Relaxed structures from a DFT study of Pd on Ga's site in GaN (P63mc)

They can include metastable forms and reference structures, such as a clean host or a free molecule. Learned potentials proposed many of the starting structures, and made any amorphous part.

A periodic cell (Ga149N150Pd, charge +1, net moment 2 μB), relaxed in HSE06:
300
Lattice="15.9242 0 0 -7.9621 13.7908 0 0 0 15.534" pbc="T T T"
Ga 6.382 1.841 0
Ga 9.541 1.841 0
Ga 3.237 1.856 0.013
Ga 12.686 1.856 0.013
Ga -1.635 4.633 0.012
Ga 1.633 4.633 0.012
Ga 4.789 4.604 -0.001
Ga 11.133 4.604 -0.001
Ga -3.194 7.365 -0.001
Ga -0.001 7.363 -0.001
Ga 3.192 7.365 -0.001
Ga -4.774 10.101 0
Ga 4.772 10.101 -0.001
Ga 7.961 10.098 -0.001
Ga -6.359 12.817 0.013
Ga 6.358 12.817 0.013
Ga -3.179 12.867 -0.001
Ga 3.177 12.867 -0.001
N -0.001 1.838 1.93
N 3.195 1.843 1.955
N 6.372 1.84 1.952
N 9.551 1.84 1.952
N 12.727 1.843 1.955
N -1.603 4.604 1.955
N 1.601 4.604 1.955
N 4.778 4.598 1.952
N 7.961 4.598 1.951
N 11.144 4.598 1.952
N -3.189 7.356 1.952
N -0.001 7.355 1.952
N 3.187 7.356 1.952
N 6.37 7.354 1.951
N 9.553 7.354 1.951
N -4.778 10.109 1.952
N -1.594 10.113 1.951
N 1.592 10.113 1.951
N 4.776 10.11 1.952
N 7.961 10.111 1.952
N -6.369 12.859 1.955
N -3.185 12.871 1.952
N -0.001 12.872 1.951
N 3.184 12.871 1.952
N 6.367 12.859 1.955
Ga 1.634 0.894 2.58
Ga 4.791 0.915 2.594
Ga 7.961 0.918 2.591
Ga 11.132 0.915 2.594
Ga 14.288 0.895 2.58
Ga -0.001 3.726 2.58
Ga 3.193 3.683 2.598
Ga 6.372 3.679 2.59
Ga 9.551 3.679 2.59
Ga 12.729 3.683 2.598
Ga -1.597 6.45 2.594
Ga 1.595 6.45 2.594
Ga 4.779 6.437 2.59
Ga 7.961 6.435 2.589
Ga 11.143 6.437 2.59
Ga -3.184 9.194 2.591
Ga -0.001 9.197 2.588
Ga 3.183 9.194 2.59
Ga 6.369 9.19 2.59
Ga 9.554 9.19 2.59
Ga -4.767 11.941 2.594
Ga 4.766 11.941 2.594
Ga 7.961 11.941 2.598
Ga -1.59 11.95 2.588
Ga 1.589 11.95 2.588
N 1.586 0.922 4.524
N 4.776 0.919 4.543
N 7.961 0.919 4.542
N 11.147 0.919 4.543
N 14.336 0.922 4.524
N -0.001 3.671 4.524
N 3.184 3.678 4.544
N 6.369 3.677 4.541
N 9.554 3.677 4.541
N 12.738 3.678 4.544
N -1.593 6.435 4.543
N 1.591 6.435 4.543
N 4.776 6.435 4.541
N 7.961 6.435 4.541
N 11.146 6.435 4.541
N -3.185 9.194 4.542
N -0.001 9.194 4.54
N 3.184 9.194 4.542
N 6.369 9.194 4.541
N 9.554 9.194 4.541
N -4.778 11.952 4.543
N -1.593 11.952 4.54
N 1.592 11.952 4.54
N 4.776 11.952 4.543
N 7.961 11.951 4.544
Ga -0.001 1.838 5.179
Ga 3.187 1.84 5.178
Ga 6.371 1.84 5.179
Ga 9.552 1.84 5.179
Ga 12.735 1.84 5.178
Ga -1.596 4.599 5.177
Ga 1.595 4.599 5.177
Ga 4.78 4.599 5.18
Ga 7.961 4.598 5.178
Ga 11.142 4.599 5.18
Ga -3.187 7.356 5.179
Ga -0.001 7.358 5.18
Ga 3.186 7.356 5.179
Ga 6.37 7.354 5.178
Ga 9.553 7.354 5.178
Ga -4.778 10.111 5.179
Ga -1.593 10.113 5.178
Ga 1.591 10.113 5.178
Ga 4.776 10.111 5.179
Ga 7.961 10.108 5.18
Ga -6.37 12.867 5.178
Ga -3.183 12.87 5.18
Ga -0.001 12.871 5.178
Ga 3.181 12.87 5.18
Ga 6.369 12.867 5.178
N -0.001 1.838 7.128
N 3.181 1.837 7.129
N 6.368 1.839 7.13
N 9.554 1.839 7.13
N 12.742 1.837 7.129
N -1.59 4.595 7.129
N 1.589 4.595 7.129
N 4.776 4.596 7.13
N 7.961 4.597 7.13
N 11.147 4.596 7.13
N -3.186 7.354 7.13
N -0.001 7.355 7.13
N 3.184 7.354 7.13
N 6.369 7.355 7.13
N 9.554 7.355 7.13
N -4.778 10.113 7.13
N -1.593 10.113 7.13
N 1.592 10.113 7.13
N 4.777 10.113 7.13
N 7.961 10.113 7.13
N -6.371 12.875 7.129
N -3.185 12.871 7.13
N -0.001 12.871 7.13
N 3.184 12.871 7.13
N 6.369 12.875 7.129
Ga 1.591 0.919 7.77
Ga 4.778 0.918 7.764
Ga 7.961 0.918 7.765
Ga 11.145 0.918 7.764
Ga 14.331 0.919 7.77
Ga -0.001 3.677 7.77
Ga 3.185 3.678 7.763
Ga 6.37 3.678 7.765
Ga 9.553 3.678 7.765
Ga 12.738 3.678 7.763
Ga -1.593 6.437 7.764
Ga 1.592 6.437 7.764
Ga 4.777 6.436 7.765
Ga 7.961 6.435 7.765
Ga 11.145 6.436 7.765
Ga -3.185 9.194 7.765
Ga -0.001 9.195 7.765
Ga 3.183 9.194 7.765
Ga 6.369 9.193 7.765
Ga 9.554 9.193 7.765
Ga -4.776 11.951 7.764
Ga -1.592 11.951 7.765
Ga 1.591 11.951 7.766
Ga 4.775 11.951 7.764
Ga 7.961 11.951 7.763
N 1.59 0.92 9.729
N 4.776 0.919 9.718
N 7.961 0.919 9.718
N 11.146 0.919 9.718
N 14.333 0.92 9.729
N -0.001 3.675 9.729
N 3.184 3.677 9.718
N 6.369 3.677 9.718
N 9.554 3.677 9.718
N 12.738 3.677 9.718
N -1.593 6.435 9.718
N 1.592 6.435 9.718
N 4.777 6.435 9.718
N 7.961 6.435 9.718
N 11.146 6.435 9.718
N -3.185 9.194 9.718
N -0.001 9.194 9.718
N 3.184 9.194 9.718
N 6.369 9.193 9.718
N 9.554 9.193 9.718
N -4.778 11.952 9.718
N -1.593 11.952 9.718
N 1.592 11.952 9.718
N 4.776 11.952 9.718
N 7.961 11.951 9.718
Ga 3.19 1.841 10.349
Ga 12.733 1.841 10.349
Ga -1.598 4.601 10.349
Ga 1.596 4.601 10.349
Ga -6.369 12.865 10.349
Ga 6.368 12.865 10.349
Ga -0.001 1.838 10.36
Ga 6.371 1.839 10.351
Ga 9.552 1.839 10.351
Ga 4.779 4.598 10.352
Ga 7.961 4.598 10.352
Ga 11.143 4.598 10.352
Ga -3.187 7.356 10.351
Ga -0.001 7.357 10.352
Ga 3.186 7.356 10.351
Ga 6.37 7.354 10.352
Ga 9.553 7.354 10.352
Ga -4.778 10.111 10.351
Ga -1.593 10.113 10.353
Ga 1.591 10.113 10.353
Ga 4.776 10.111 10.351
Ga 7.961 10.11 10.352
Ga -3.184 12.87 10.352
Ga -0.001 12.871 10.353
Ga 3.183 12.87 10.352
N -0.001 1.838 12.348
N 3.19 1.841 12.308
N 6.371 1.84 12.305
N 9.552 1.84 12.305
N 12.733 1.841 12.308
N -1.599 4.6 12.308
N 1.597 4.6 12.308
N 4.778 4.597 12.307
N 7.961 4.597 12.306
N 11.145 4.597 12.307
N -3.188 7.356 12.305
N -0.001 7.355 12.307
N 3.186 7.356 12.305
N 6.37 7.354 12.306
N 9.553 7.355 12.306
N -4.778 10.111 12.305
N -1.593 10.113 12.306
N 1.592 10.113 12.306
N 4.777 10.111 12.305
N 7.961 10.112 12.307
N -6.37 12.865 12.308
N -3.186 12.871 12.307
N -0.001 12.871 12.306
N 3.184 12.871 12.307
N 6.368 12.865 12.308
Ga 1.613 0.907 12.917
Ga 4.786 0.917 12.94
Ga 7.961 0.918 12.939
Ga 11.136 0.917 12.94
Ga 14.31 0.907 12.917
Ga -0.001 3.701 12.917
Ga 3.191 3.681 12.941
Ga 6.371 3.678 12.941
Ga 9.551 3.678 12.941
Ga 12.732 3.681 12.941
Ga -1.596 6.445 12.94
Ga 1.595 6.445 12.94
Ga 4.778 6.437 12.941
Ga 7.961 6.435 12.941
Ga 11.144 6.437 12.941
Ga -3.185 9.194 12.939
Ga -0.001 9.196 12.941
Ga 3.183 9.194 12.939
Ga 6.368 9.191 12.941
Ga 9.554 9.191 12.941
Ga -4.771 11.944 12.94
Ga 4.77 11.944 12.94
Ga 7.961 11.944 12.941
Ga -1.591 11.951 12.941
Ga 1.59 11.951 12.941
N 1.703 0.855 14.893
N 4.795 0.916 14.895
N 7.961 0.916 14.893
N 11.127 0.916 14.895
N 14.219 0.855 14.893
N 3.19 3.681 14.898
N 6.371 3.677 14.895
N 9.551 3.677 14.895
N 12.732 3.681 14.898
N -0.001 3.806 14.892
N 4.778 6.438 14.895
N 7.961 6.435 14.895
N 11.145 6.438 14.895
N -1.6 6.453 14.894
N 1.598 6.453 14.894
N -3.183 9.195 14.893
N -0.001 9.196 14.895
N 3.182 9.195 14.893
N 6.368 9.192 14.895
N 9.555 9.192 14.895
N -4.766 11.937 14.895
N 4.764 11.937 14.894
N 7.961 11.945 14.898
N -1.591 11.951 14.895
N 1.59 11.951 14.895
Pd -0.001 1.838 15.491
Ga 7.961 4.599 15.532
Ga 6.371 7.353 15.532
Ga 9.551 7.353 15.532
Ga -1.592 10.114 15.532
Ga 1.59 10.114 15.532
Ga -0.001 12.87 15.532

A periodic cell (Ga149N150Pd, net moment 3 μB), relaxed in HSE06:
300
Lattice="15.9242 0 0 -7.9621 13.7908 0 0 0 15.534" pbc="T T T"
Ga 3.211 1.843 0.004
Ga 6.377 1.84 0
Ga 9.546 1.84 0
Ga 12.712 1.843 0.004
Ga -1.611 4.617 0.004
Ga 1.609 4.617 0.004
Ga 4.781 4.599 -0.002
Ga 7.961 4.598 -0.001
Ga 11.142 4.599 -0.002
Ga -3.191 7.361 0
Ga 3.189 7.361 0
Ga 6.371 7.354 -0.001
Ga 9.552 7.354 -0.001
Ga -4.775 10.105 0
Ga 4.774 10.105 0
Ga 7.961 10.109 -0.002
Ga -6.361 12.846 0.004
Ga 6.36 12.846 0.004
N 3.189 1.839 1.955
N 6.371 1.84 1.953
N 9.552 1.84 1.953
N 12.734 1.839 1.955
N -1.595 4.601 1.955
N 1.594 4.601 1.955
N 4.777 4.597 1.952
N 7.961 4.597 1.952
N 11.146 4.597 1.952
N -3.188 7.356 1.953
N -0.001 7.355 1.952
N 3.186 7.356 1.953
N 6.37 7.355 1.952
N 9.553 7.355 1.952
N -4.778 10.111 1.953
N -1.593 10.113 1.952
N 1.592 10.113 1.952
N 4.776 10.111 1.953
N 7.961 10.113 1.952
N -6.368 12.867 1.955
N -3.185 12.871 1.952
N -0.001 12.871 1.952
N 3.184 12.871 1.952
N 6.367 12.867 1.955
N -0.001 1.839 2.088
Ga 1.608 0.91 2.606
Ga 4.781 0.918 2.59
Ga 7.961 0.919 2.589
Ga 11.142 0.918 2.59
Ga 14.314 0.91 2.606
Ga -0.001 3.697 2.606
Ga 3.184 3.677 2.591
Ga 6.37 3.678 2.588
Ga 9.553 3.678 2.588
Ga 12.739 3.677 2.591
Ga -1.595 6.44 2.59
Ga 1.593 6.44 2.59
Ga 4.777 6.436 2.588
Ga 7.961 6.436 2.588
Ga 11.145 6.436 2.588
Ga -3.185 9.194 2.589
Ga -0.001 9.194 2.587
Ga 3.184 9.194 2.589
Ga 6.369 9.193 2.588
Ga 9.554 9.193 2.588
Ga -4.775 11.948 2.59
Ga 4.774 11.948 2.59
Ga -1.592 11.951 2.587
Ga 1.591 11.951 2.587
Ga 7.961 11.952 2.591
N 4.779 0.919 4.542
N 7.961 0.919 4.542
N 11.144 0.919 4.542
N 3.184 3.677 4.544
N 6.37 3.678 4.541
N 9.553 3.678 4.541
N 12.738 3.677 4.544
N -1.594 6.438 4.542
N 1.593 6.438 4.542
N 4.777 6.436 4.541
N 7.961 6.436 4.541
N 11.146 6.436 4.541
N -3.185 9.194 4.542
N -0.001 9.194 4.54
N 3.184 9.194 4.542
N 6.369 9.193 4.541
N 9.554 9.193 4.541
N -4.776 11.95 4.542
N 4.775 11.95 4.542
N -1.593 11.951 4.54
N 1.591 11.951 4.54
N 7.961 11.952 4.544
N 1.601 0.914 4.558
N 14.322 0.914 4.558
N -0.001 3.688 4.558
Ga -0.001 1.839 5.172
Ga 3.189 1.839 5.183
Ga 6.37 1.839 5.177
Ga 9.552 1.839 5.177
Ga 12.734 1.839 5.183
Ga -1.596 4.601 5.183
Ga 1.595 4.601 5.183
Ga 4.778 4.597 5.177
Ga 7.961 4.597 5.177
Ga 11.145 4.597 5.177
Ga -3.187 7.356 5.177
Ga -0.001 7.356 5.177
Ga 3.185 7.356 5.177
Ga 6.369 7.355 5.177
Ga 9.554 7.355 5.177
Ga -4.778 10.112 5.177
Ga -1.593 10.113 5.177
Ga 1.591 10.113 5.177
Ga 4.776 10.112 5.177
Ga 7.961 10.112 5.177
Ga -6.368 12.867 5.183
Ga -3.184 12.871 5.177
Ga -0.001 12.871 5.177
Ga 3.183 12.871 5.177
Ga 6.367 12.867 5.183
N -0.001 1.839 7.129
N 3.187 1.839 7.134
N 6.37 1.839 7.13
N 9.553 1.839 7.13
N 12.736 1.839 7.134
N -1.595 4.599 7.134
N 1.594 4.599 7.134
N 4.778 4.598 7.129
N 7.961 4.597 7.13
N 11.144 4.598 7.129
N -3.186 7.355 7.13
N -0.001 7.356 7.129
N 3.185 7.355 7.13
N 6.369 7.355 7.13
N 9.554 7.355 7.13
N -4.778 10.112 7.13
N -1.593 10.113 7.13
N 1.592 10.113 7.13
N 4.777 10.112 7.13
N 7.961 10.111 7.129
N -6.37 12.869 7.134
N -3.184 12.871 7.129
N -0.001 12.871 7.13
N 3.183 12.871 7.129
N 6.368 12.869 7.134
Ga 1.592 0.919 7.764
Ga 4.779 0.918 7.765
Ga 7.961 0.919 7.765
Ga 11.144 0.918 7.765
Ga 14.331 0.919 7.764
Ga -0.001 3.677 7.764
Ga 3.187 3.679 7.765
Ga 6.37 3.678 7.765
Ga 9.553 3.678 7.765
Ga 12.736 3.679 7.765
Ga -1.593 6.438 7.765
Ga 1.592 6.438 7.765
Ga 4.777 6.436 7.765
Ga 7.961 6.436 7.766
Ga 11.146 6.436 7.765
Ga -3.185 9.194 7.765
Ga -0.001 9.194 7.766
Ga 3.184 9.194 7.765
Ga 6.369 9.193 7.765
Ga 9.554 9.193 7.765
Ga 7.961 11.949 7.765
Ga -4.776 11.95 7.765
Ga -1.593 11.952 7.766
Ga 1.591 11.952 7.766
Ga 4.774 11.95 7.765
N 1.593 0.919 9.718
N 4.78 0.918 9.717
N 7.961 0.919 9.718
N 11.143 0.918 9.717
N 14.33 0.919 9.718
N -0.001 3.678 9.718
N 3.187 3.679 9.715
N 6.37 3.678 9.718
N 9.553 3.678 9.718
N 12.736 3.679 9.715
N -1.593 6.439 9.717
N 1.592 6.439 9.717
N 4.777 6.436 9.718
N 7.961 6.436 9.719
N 11.146 6.436 9.718
N -3.185 9.194 9.718
N -0.001 9.194 9.719
N 3.184 9.194 9.718
N 6.369 9.193 9.718
N 9.554 9.193 9.718
N -4.775 11.95 9.717
N 4.774 11.95 9.717
N 7.961 11.948 9.715
N -1.593 11.952 9.719
N 1.591 11.952 9.719
Ga 3.189 1.84 10.346
Ga 12.734 1.84 10.346
Ga -1.597 4.6 10.346
Ga 1.596 4.6 10.346
Ga -6.37 12.866 10.346
Ga 6.368 12.866 10.346
Ga -0.001 1.839 10.351
Ga 6.37 1.839 10.354
Ga 9.553 1.839 10.354
Ga 4.778 4.598 10.354
Ga 7.961 4.597 10.354
Ga 11.145 4.598 10.354
Ga -3.186 7.356 10.354
Ga -0.001 7.356 10.355
Ga 3.185 7.356 10.354
Ga 6.369 7.355 10.354
Ga 9.554 7.355 10.354
Ga -4.778 10.112 10.354
Ga -1.593 10.113 10.354
Ga 1.592 10.113 10.354
Ga 4.776 10.112 10.354
Ga 7.961 10.111 10.354
Ga -3.185 12.871 10.355
Ga -0.001 12.871 10.354
Ga 3.184 12.871 10.355
N -0.001 1.839 12.312
N 3.193 1.843 12.296
N 6.371 1.84 12.306
N 9.552 1.84 12.306
N 12.73 1.843 12.296
N -1.601 4.602 12.296
N 1.6 4.602 12.296
N 4.779 4.598 12.308
N 7.961 4.597 12.307
N 11.144 4.598 12.308
N -3.187 7.356 12.306
N -0.001 7.355 12.308
N 3.186 7.356 12.306
N 6.369 7.355 12.307
N 9.553 7.355 12.307
N -4.778 10.111 12.306
N -1.593 10.113 12.307
N 1.592 10.113 12.307
N 4.777 10.111 12.306
N 7.961 10.111 12.308
N -6.37 12.862 12.296
N -3.186 12.871 12.308
N -0.001 12.871 12.307
N 3.184 12.871 12.308
N 6.369 12.862 12.296
Ga 1.605 0.912 12.917
Ga 4.779 0.92 12.942
Ga 7.961 0.919 12.942
Ga 11.144 0.92 12.942
Ga 14.318 0.912 12.917
Ga -0.001 3.692 12.917
Ga 3.185 3.678 12.94
Ga 6.37 3.678 12.943
Ga 9.553 3.678 12.943
Ga 12.738 3.678 12.94
Ga -1.595 6.437 12.942
Ga 1.594 6.437 12.942
Ga 4.777 6.436 12.943
Ga 7.961 6.436 12.943
Ga 11.146 6.436 12.943
Ga -3.185 9.194 12.942
Ga -0.001 9.194 12.943
Ga 3.184 9.194 12.942
Ga 6.369 9.193 12.943
Ga 9.554 9.193 12.943
Ga -4.777 11.949 12.942
Ga 4.776 11.949 12.942
Ga -1.593 11.952 12.943
Ga 1.592 11.952 12.943
Ga 7.961 11.951 12.94
N 1.708 0.852 14.85
N 14.214 0.852 14.85
N -0.001 3.812 14.849
N 4.796 0.918 14.896
N 7.961 0.918 14.895
N 11.127 0.918 14.896
N 3.188 3.679 14.896
N 6.371 3.678 14.897
N 9.552 3.678 14.897
N 12.735 3.679 14.896
N 4.778 6.437 14.897
N 7.961 6.436 14.896
N 11.145 6.437 14.897
N -1.602 6.452 14.896
N 1.6 6.452 14.896
N -3.184 9.194 14.895
N -0.001 9.196 14.896
N 3.183 9.194 14.895
N 6.369 9.191 14.897
N 9.554 9.191 14.897
N -4.768 11.936 14.896
N 4.766 11.936 14.896
N 7.961 11.948 14.896
N -1.591 11.951 14.896
N 1.59 11.951 14.896
Pd -0.001 1.839 15.527
Ga -0.001 7.358 15.531
Ga -1.593 10.113 15.532
Ga 1.591 10.113 15.532
Ga -3.183 12.87 15.531
Ga -0.001 12.871 15.532
Ga 3.182 12.87 15.531

A periodic cell (Ga149N150Pd, charge -1, net moment 2 μB), relaxed in HSE06:
300
Lattice="15.9242 0 0 -7.9621 13.7908 0 0 0 15.534" pbc="T T T"
Ga 6.382 1.838 0.001
Ga 9.555 1.84 0
Ga -1.618 4.637 0.003
Ga 7.956 4.596 -0.001
Ga -3.199 7.37 0.003
Ga 3.19 7.367 0.001
Ga 6.366 7.351 -0.001
Ga 9.547 7.351 0
Ga -4.772 10.094 0.003
Ga 4.778 10.113 0
Ga -6.349 12.829 0.003
N 3.192 1.835 1.954
N 6.374 1.839 1.956
N 9.554 1.84 1.955
N 12.737 1.842 1.954
N -1.603 4.611 1.96
N 1.592 4.606 1.954
N 4.774 4.595 1.953
N 7.959 4.597 1.954
N 11.143 4.598 1.954
N -3.192 7.36 1.959
N -0.002 7.359 1.952
N 3.187 7.36 1.956
N 6.368 7.353 1.954
N 9.55 7.353 1.955
N -4.778 10.105 1.959
N -1.593 10.113 1.953
N 1.594 10.115 1.953
N 4.778 10.112 1.955
N 7.961 10.109 1.954
N -6.363 12.856 1.96
N -3.183 12.869 1.952
N 0.002 12.872 1.953
N 3.187 12.873 1.952
N 6.371 12.868 1.954
N 0.006 1.844 2.092
Ga 1.593 0.912 2.587
Ga 4.778 0.918 2.585
Ga 7.964 0.92 2.589
Ga 11.151 0.922 2.585
Ga 14.337 0.923 2.585
Ga -0.006 3.683 2.588
Ga 3.175 3.672 2.582
Ga 6.365 3.677 2.587
Ga 9.553 3.678 2.588
Ga 12.741 3.678 2.587
Ga -1.596 6.441 2.59
Ga 1.591 6.438 2.585
Ga 4.774 6.433 2.587
Ga 7.959 6.434 2.589
Ga 11.144 6.435 2.589
Ga -3.185 9.194 2.592
Ga 0.001 9.195 2.585
Ga 3.186 9.196 2.589
Ga 6.369 9.193 2.588
Ga 9.552 9.192 2.589
Ga -4.775 11.947 2.589
Ga -1.592 11.953 2.585
Ga 1.596 11.954 2.586
Ga 4.782 11.955 2.585
Ga 7.963 11.954 2.587
N 4.781 0.918 4.542
N 7.963 0.919 4.543
N 11.145 0.92 4.541
N 3.183 3.677 4.541
N 6.369 3.678 4.542
N 9.552 3.678 4.542
N 12.737 3.679 4.545
N -1.595 6.442 4.545
N 1.593 6.441 4.542
N 4.776 6.435 4.542
N 7.96 6.435 4.543
N 11.145 6.436 4.543
N -3.184 9.195 4.545
N 0.001 9.196 4.541
N 3.185 9.195 4.543
N 6.369 9.192 4.542
N 9.554 9.192 4.543
N -4.773 11.948 4.545
N 7.962 11.95 4.544
N -1.59 11.952 4.541
N 1.593 11.953 4.541
N 4.776 11.95 4.541
N 1.604 0.911 4.556
N 14.322 0.914 4.554
N -0.002 3.693 4.556
Ga 0.001 1.84 5.156
Ga 3.186 1.837 5.177
Ga 6.37 1.838 5.176
Ga 9.555 1.839 5.176
Ga 12.739 1.838 5.178
Ga -1.594 4.601 5.179
Ga 1.591 4.6 5.177
Ga 4.774 4.595 5.174
Ga 7.96 4.596 5.177
Ga 11.146 4.597 5.176
Ga -3.186 7.356 5.178
Ga 0 7.357 5.175
Ga 3.184 7.356 5.176
Ga 6.368 7.354 5.177
Ga 9.553 7.354 5.178
Ga -4.777 10.112 5.177
Ga -1.591 10.114 5.177
Ga 1.592 10.115 5.176
Ga 4.777 10.114 5.176
Ga 7.961 10.113 5.176
Ga -6.368 12.869 5.178
Ga -3.184 12.871 5.175
Ga 0.001 12.871 5.176
Ga 3.186 12.872 5.174
Ga 6.369 12.872 5.178
N 0.001 1.839 7.121
N 3.188 1.839 7.131
N 6.371 1.839 7.13
N 9.554 1.839 7.13
N 12.737 1.839 7.132
N -1.596 4.6 7.132
N 1.594 4.6 7.132
N 4.778 4.598 7.128
N 7.961 4.597 7.131
N 11.143 4.598 7.129
N -3.187 7.356 7.13
N 0 7.358 7.129
N 3.185 7.357 7.13
N 6.368 7.354 7.131
N 9.552 7.354 7.131
N -4.778 10.111 7.13
N -1.592 10.114 7.131
N 1.592 10.114 7.131
N 4.777 10.113 7.13
N 7.961 10.11 7.128
N -6.369 12.868 7.132
N -3.183 12.87 7.129
N 0.001 12.871 7.131
N 3.184 12.871 7.129
N 6.369 12.87 7.132
Ga 1.59 0.921 7.761
Ga 4.778 0.918 7.765
Ga 7.962 0.92 7.766
Ga 11.147 0.919 7.765
Ga 14.336 0.922 7.762
Ga 0 3.675 7.761
Ga 3.185 3.678 7.763
Ga 6.368 3.677 7.766
Ga 9.553 3.678 7.766
Ga 12.737 3.679 7.762
Ga -1.593 6.438 7.764
Ga 1.592 6.437 7.765
Ga 4.776 6.435 7.766
Ga 7.96 6.435 7.767
Ga 11.146 6.436 7.766
Ga -3.185 9.194 7.766
Ga 0 9.194 7.768
Ga 3.185 9.194 7.766
Ga 6.369 9.193 7.766
Ga 9.553 9.193 7.766
Ga 7.961 11.95 7.762
Ga -4.776 11.951 7.764
Ga -1.592 11.952 7.768
Ga 1.593 11.953 7.767
Ga 4.777 11.953 7.765
N 1.592 0.918 9.714
N 4.78 0.917 9.715
N 7.963 0.919 9.718
N 11.145 0.919 9.716
N 14.334 0.921 9.716
N -0.001 3.678 9.714
N 3.186 3.679 9.712
N 6.368 3.677 9.718
N 9.552 3.678 9.718
N 12.734 3.68 9.71
N -1.593 6.441 9.713
N 1.591 6.44 9.715
N 4.776 6.435 9.719
N 7.96 6.435 9.719
N 11.145 6.436 9.718
N -3.185 9.194 9.718
N 0 9.195 9.72
N 3.185 9.195 9.719
N 6.368 9.192 9.718
N 9.554 9.192 9.718
N -4.773 11.949 9.713
N 7.961 11.946 9.71
N -1.591 11.952 9.72
N 1.593 11.953 9.72
N 4.775 11.951 9.716
Ga 3.186 1.839 10.349
Ga 12.739 1.842 10.35
Ga -1.597 4.6 10.345
Ga 1.593 4.598 10.35
Ga -6.37 12.866 10.345
Ga 6.372 12.87 10.349
Ga 0.004 1.841 10.365
Ga 6.369 1.838 10.356
Ga 9.556 1.839 10.356
Ga 4.774 4.595 10.357
Ga 7.96 4.596 10.356
Ga 11.146 4.597 10.356
Ga -3.186 7.355 10.356
Ga -0.001 7.355 10.358
Ga 3.183 7.356 10.356
Ga 6.367 7.354 10.356
Ga 9.553 7.355 10.356
Ga -4.778 10.113 10.355
Ga -1.593 10.113 10.357
Ga 1.593 10.114 10.357
Ga 4.777 10.115 10.356
Ga 7.961 10.113 10.356
Ga -3.186 12.871 10.358
Ga 0.001 12.872 10.357
Ga 3.187 12.873 10.358
N 0.009 1.844 12.32
N 3.196 1.842 12.291
N 6.373 1.838 12.306
N 9.555 1.84 12.307
N 12.734 1.846 12.293
N -1.611 4.609 12.284
N 1.6 4.605 12.291
N 4.776 4.596 12.309
N 7.959 4.596 12.308
N 11.14 4.599 12.307
N -3.191 7.358 12.304
N -0.002 7.356 12.309
N 3.186 7.359 12.306
N 6.367 7.353 12.308
N 9.551 7.353 12.308
N -4.778 10.107 12.304
N -1.593 10.113 12.309
N 1.593 10.115 12.309
N 4.778 10.113 12.307
N 7.96 10.107 12.307
N -6.369 12.85 12.284
N -3.186 12.87 12.309
N 0.001 12.871 12.309
N 3.188 12.873 12.309
N 6.373 12.863 12.293
Ga 1.613 0.897 12.945
Ga 4.777 0.92 12.949
Ga 7.964 0.92 12.946
Ga 11.152 0.924 12.948
Ga 14.328 0.917 12.939
Ga -0.009 3.707 12.945
Ga 3.176 3.673 12.944
Ga 6.366 3.676 12.945
Ga 9.552 3.677 12.945
Ga 12.74 3.68 12.942
Ga 1.592 6.435 12.949
Ga 4.773 6.434 12.945
Ga 7.959 6.434 12.944
Ga 11.145 6.436 12.945
Ga -3.187 9.193 12.945
Ga 0 9.193 12.947
Ga 3.186 9.195 12.946
Ga 6.368 9.192 12.945
Ga 9.554 9.192 12.945
Ga -1.593 11.953 12.947
Ga 1.596 11.954 12.947
Ga 4.784 11.954 12.948
Ga 7.964 11.951 12.942
Ga -1.598 6.436 12.951
Ga -4.78 11.947 12.951
N 1.788 0.761 14.833
N 14.217 0.853 14.849
N -0.039 3.926 14.834
N 4.817 0.916 14.898
N 7.969 0.92 14.897
N 11.132 0.924 14.898
N 3.175 3.672 14.897
N 6.367 3.678 14.899
N 9.547 3.68 14.898
N 12.726 3.689 14.894
N 4.776 6.433 14.899
N 7.957 6.433 14.897
N 11.138 6.438 14.899
N -1.622 6.486 14.898
N 1.609 6.472 14.898
N -3.183 9.195 14.896
N 0.003 9.202 14.898
N 3.188 9.2 14.897
N 6.367 9.186 14.898
N 9.552 9.185 14.899
N -4.749 11.901 14.898
N 4.774 11.937 14.898
N 7.965 11.935 14.894
N -1.585 11.951 14.898
N 1.596 11.955 14.898
Ga 3.198 1.817 15.528
Ga 12.745 1.845 15.53
Pd 0.057 1.872 15.489
Ga 1.58 4.62 15.529
Ga 4.766 4.59 15.531
Ga 11.141 4.598 15.532
Ga -0.005 7.356 15.527
Ga -1.592 10.114 15.531
Ga 1.595 10.116 15.532
Ga 7.96 10.107 15.532
Ga -3.186 12.867 15.526
Ga 0.004 12.873 15.532
Ga 3.194 12.877 15.528
Ga 6.378 12.873 15.53
